Relaxed point defects in Ga4SnSb2Se (I-42m)

Each is one defect in a periodic cell, named by the atoms that it adds and removes. Nearby atoms may have rearranged, and its site needn't be the most stable one. Unless it was free, the lattice is the bulk crystal's, which may come from another functional.

Ge in place of one Sb atom (Ga64GeSb31Se16Sn16, charge -1), relaxed in r2SCAN+rVV10:
128
Lattice="12.0635 12.0635 0 -12.0635 12.0635 0 0 12.0635 12.081" pbc="T T T"
Se -3.003 3.023 0.014
Se 2.999 3.034 0.02
Se -9.049 9.059 0.001
Se 3.018 9.056 0.003
Se 9.049 9.056 0.002
Sn -6.034 12.063 0
Sn 6.035 12.056 0.002
Se 3.016 15.089 -0.001
Sn 6.033 18.084 0.002
Sn 0.023 5.991 0.051
Sn 12.036 12.09 0.053
Ga -1.538 7.54 1.468
Ga 4.496 7.541 1.479
Ga -4.512 10.54 1.475
Ga 1.52 10.536 1.48
Ga 7.567 10.548 1.487
Ga -7.573 13.586 1.468
Ga -1.525 13.585 1.468
Ga 4.508 13.589 1.474
Ga -4.509 16.569 1.48
Ga 1.523 16.572 1.477
Ga 7.568 16.573 1.475
Ga -1.52 19.622 1.475
Ga 4.506 19.62 1.468
Ga 1.531 22.622 1.482
Ga 1.418 4.395 1.601
Ga 10.637 13.703 1.59
Sb 2.994 6.004 3.005
Sb -0.004 9.034 3.016
Sb 6.03 9.043 3.016
Sb -3.012 12.058 3.02
Sb 3.02 12.058 3.021
Sb 9.082 12.077 2.999
Sb -6.04 15.077 3.019
Sb -0.003 15.075 3.019
Sb 6.039 15.072 3.019
Sb -3.01 18.091 3.02
Sb 3.021 18.09 3.021
Sb 9.072 18.064 3.034
Sb 0 21.116 3.021
Sb 6.028 21.107 3.021
Sb 2.999 24.151 3.041
Ge -0.004 27.134 3.018
Ga 10.691 16.503 4.444
Ga 1.381 25.724 4.44
Ga 1.497 7.51 4.562
Ga -1.485 10.568 4.567
Ga 4.545 10.57 4.573
Ga 7.547 13.546 4.559
Ga -4.541 13.556 4.559
Ga 1.494 13.554 4.564
Ga -7.535 16.611 4.569
Ga -1.488 16.604 4.571
Ga 4.547 16.599 4.567
Ga -4.538 19.589 4.564
Ga 1.491 19.588 4.561
Ga 7.536 19.575 4.553
Ga 4.532 22.646 4.563
Ga -1.489 22.651 4.574
Se -0.002 6.024 6.023
Sn 3.012 9.04 6.036
Se -6.029 12.071 6.042
Se 0.001 12.074 6.045
Se 6.034 12.076 6.04
Sn -3.015 15.071 6.042
Sn 3.018 15.073 6.043
Sn 9.084 15.101 5.986
Se -6.028 18.107 6.043
Se 0.002 18.103 6.046
Se 6.033 18.106 6.04
Sn -3.009 21.107 6.038
Sn 3.016 21.106 6.042
Sn 9.051 21.099 6.039
Se 0.012 24.152 6.023
Sn 2.985 27.111 5.988
Ga 1.495 10.571 7.518
Ga -1.491 13.558 7.528
Ga 4.541 13.553 7.523
Ga -4.543 16.602 7.516
Ga 1.489 16.597 7.522
Ga 7.543 16.592 7.487
Ga -7.524 19.588 7.517
Ga -1.494 19.587 7.524
Ga 4.537 19.584 7.522
Ga 10.588 19.579 7.508
Ga -4.541 22.636 7.511
Ga 1.477 22.64 7.502
Ga 7.528 22.634 7.514
Ga -1.496 25.623 7.488
Ga 4.52 25.626 7.495
Ga 1.498 28.663 7.485
Sb 9.05 18.091 9.049
Sb -3.011 24.131 9.048
Sb 0.004 27.138 9.044
Sb 3.009 12.067 9.067
Sb 0.003 15.073 9.076
Sb 6.043 15.081 9.052
Sb -3.015 18.087 9.064
Sb 3.014 18.09 9.067
Sb -6.028 21.108 9.06
Sb 0.009 21.099 9.069
Sb 6.037 21.106 9.062
Sb 3.012 24.121 9.052
Sb 9.044 24.125 9.067
Sb 6.026 27.131 9.054
Sb 3.011 30.151 9.052
Sb -0.001 33.179 9.069
Ga 1.524 13.581 10.639
Ga -1.521 16.578 10.626
Ga 4.501 16.555 10.611
Ga -4.506 19.618 10.609
Ga 1.516 19.598 10.635
Ga 7.563 19.613 10.608
Ga -7.555 22.603 10.602
Ga -1.526 22.603 10.596
Ga 4.508 22.604 10.602
Ga 10.551 22.622 10.627
Ga -4.504 25.648 10.603
Ga 1.524 25.653 10.6
Ga 7.565 25.662 10.622
Ga -1.518 28.631 10.594
Ga 4.509 28.636 10.598
Ga 1.529 31.684 10.605
Se -3.019 21.125 12.078
Sn 0.002 24.119 12.076
Se -3.013 27.153 12.079
Sn -6.034 30.149 12.078
Sn 0 30.152 12.077
